Relaxed structures from a DFT study of anatase TiO2 with 1 Pb for Ti and 2 interstitial H in 8 formula units; lowest arrangement found, stress-free

They can include metastable forms, forms that only their symmetry keeps from distorting, and reference structures, such as a clean host or a free molecule. Many lattices were held, and may come from another functional. Learned potentials proposed many of the starting structures, and made any amorphous part.

A crystal, started in the anatase structure (2 H, 16 O, 1 Pb and 7 Ti atoms), loosely relaxed in PBEsol with the lattice free:
26
Lattice="3.7336 3.7706 0.0521 3.7344 -3.7719 -0.0277 -0.0375 -0.0977 -10.7044" pbc="T T T"
Ti 3.68 -3.845 -10.421
H 5.506 1.563 -10.393
Ti 3.621 -0.074 -10.328
O 5.505 0.579 -10.286
O 3.936 -1.878 -9.978
O 3.342 1.896 -9.939
O 3.7 -3.808 -8.444
O 3.563 -0.042 -8.349
Ti 3.641 -1.951 -7.982
Ti 3.596 1.878 -7.95
O 5.489 1.822 -7.557
O 5.494 -1.912 -7.543
O 3.612 -2.269 -5.98
O 3.611 2.174 -5.928
Ti 5.467 -1.802 -5.565
O 4.948 -0.055 -5.602
Ti 5.461 1.696 -5.567
H 3.2 -0.058 -5.331
O 2.201 -0.059 -5.216
O 5.554 -1.597 -3.611
O 5.554 1.449 -3.606
Pb 1.856 -0.1 -2.624
Ti 5.55 -0.072 -2.598
O 4.045 -0.065 -1.579
O 7.056 -0.064 -1.579
O 1.818 -0.186 -0.055

A crystal, started in the anatase structure (PbTi7H2O16), loosely relaxed in PBEsol with the lattice free:
{"group": "P2", "cell": {"a": 5.314, "b": 5.313, "c": 10.702, "beta": 90.55}, "sites": [["H", "2e", 0.3103, 0.9402, 0.7463], ["O", "2e", 0.0397, 0.7005, 0.3129], ["O", "2e", 0.072, 0.1769, 0.7175], ["O", "2e", 0.2013, 0.4545, 0.906], ["O", "2e", 0.2021, 0.051, 0.0956], ["O", "2e", 0.2518, 0.9947, 0.4654], ["O", "2e", 0.2538, 0.5002, 0.5402], ["O", "2e", 0.443, 0.8077, 0.7578], ["O", "2e", 0.453, 0.2878, 0.313], ["Pb", "1c", 0.5, 0.7641, 0], ["Ti", "1a", 0, 0.2526, 0], ["Ti", "1b", 0, 0.7373, 0.5], ["Ti", "1d", 0.5, 0.2517, 0.5], ["Ti", "2e", 0.2267, 0.0104, 0.2808], ["Ti", "2e", 0.2388, 0.4762, 0.724]]}

A crystal, started in the anatase structure (PbTi7H2O16), relaxed in PBEsol with the lattice free:
{"group": "P2", "cell": {"a": 5.298, "b": 5.298, "c": 10.711, "beta": 91.57}, "sites": [["H", "2e", 0.2744, 0.4591, 0.2693], ["O", "2e", 0.0228, 0.7088, 0.2399], ["O", "2e", 0.0545, 0.209, 0.6869], ["O", "2e", 0.2437, 0.9923, 0.4581], ["O", "2e", 0.248, 0.5003, 0.5369], ["O", "2e", 0.2966, 0.4243, 0.9039], ["O", "2e", 0.2995, 0.0209, 0.0938], ["O", "2e", 0.4067, 0.3276, 0.2791], ["O", "2e", 0.4728, 0.7909, 0.6871], ["Pb", "1a", 0, 0.7141, 0], ["Ti", "1b", 0, 0.2412, 0.5], ["Ti", "1c", 0.5, 0.222, 0], ["Ti", "1d", 0.5, 0.7537, 0.5], ["Ti", "2e", 0.2405, 0.9855, 0.273], ["Ti", "2e", 0.2535, 0.4924, 0.7232]]}

A crystal, started in the anatase structure (PbTi7H2O16), relaxed in r2SCAN+rVV10 with the lattice free:
{"group": "P2", "cell": {"a": 5.307, "b": 5.307, "c": 10.703, "beta": 91.48}, "sites": [["H", "2e", 0.2187, 0.4536, 0.2289], ["O", "2e", 0.0273, 0.7905, 0.8127], ["O", "2e", 0.0891, 0.3245, 0.2188], ["O", "2e", 0.2009, 0.0235, 0.4062], ["O", "2e", 0.2025, 0.4264, 0.5963], ["O", "2e", 0.2527, 0.5007, 0.9636], ["O", "2e", 0.2566, 0.9917, 0.0415], ["O", "2e", 0.4469, 0.2098, 0.8129], ["O", "2e", 0.4771, 0.71, 0.2597], ["Pb", "1d", 0.5, 0.7161, 0.5], ["Ti", "1a", 0, 0.7539, 0], ["Ti", "1b", 0, 0.2241, 0.5], ["Ti", "1c", 0.5, 0.2406, 0], ["Ti", "2e", 0.2485, 0.4936, 0.7771], ["Ti", "2e", 0.2594, 0.9849, 0.2269]]}

A crystal, started in the anatase structure (PbTi7H2O16), relaxed in LDA with the lattice free:
{"group": "P2", "cell": {"a": 5.24, "b": 5.239, "c": 10.639, "beta": 91.78}, "sites": [["H", "2e", 0.2362, 0.4675, 0.2337], ["O", "2e", 0.0295, 0.7938, 0.813], ["O", "2e", 0.1011, 0.3331, 0.223], ["O", "2e", 0.2022, 0.0177, 0.4065], ["O", "2e", 0.2032, 0.4225, 0.5965], ["O", "2e", 0.251, 0.4993, 0.963], ["O", "2e", 0.2561, 0.9925, 0.0425], ["O", "2e", 0.4409, 0.2049, 0.8132], ["O", "2e", 0.4745, 0.7037, 0.2601], ["Pb", "1d", 0.5, 0.7097, 0.5], ["Ti", "1a", 0, 0.753, 0], ["Ti", "1b", 0, 0.2187, 0.5], ["Ti", "1c", 0.5, 0.2401, 0], ["Ti", "2e", 0.242, 0.4927, 0.7767], ["Ti", "2e", 0.2617, 0.9883, 0.2273]]}
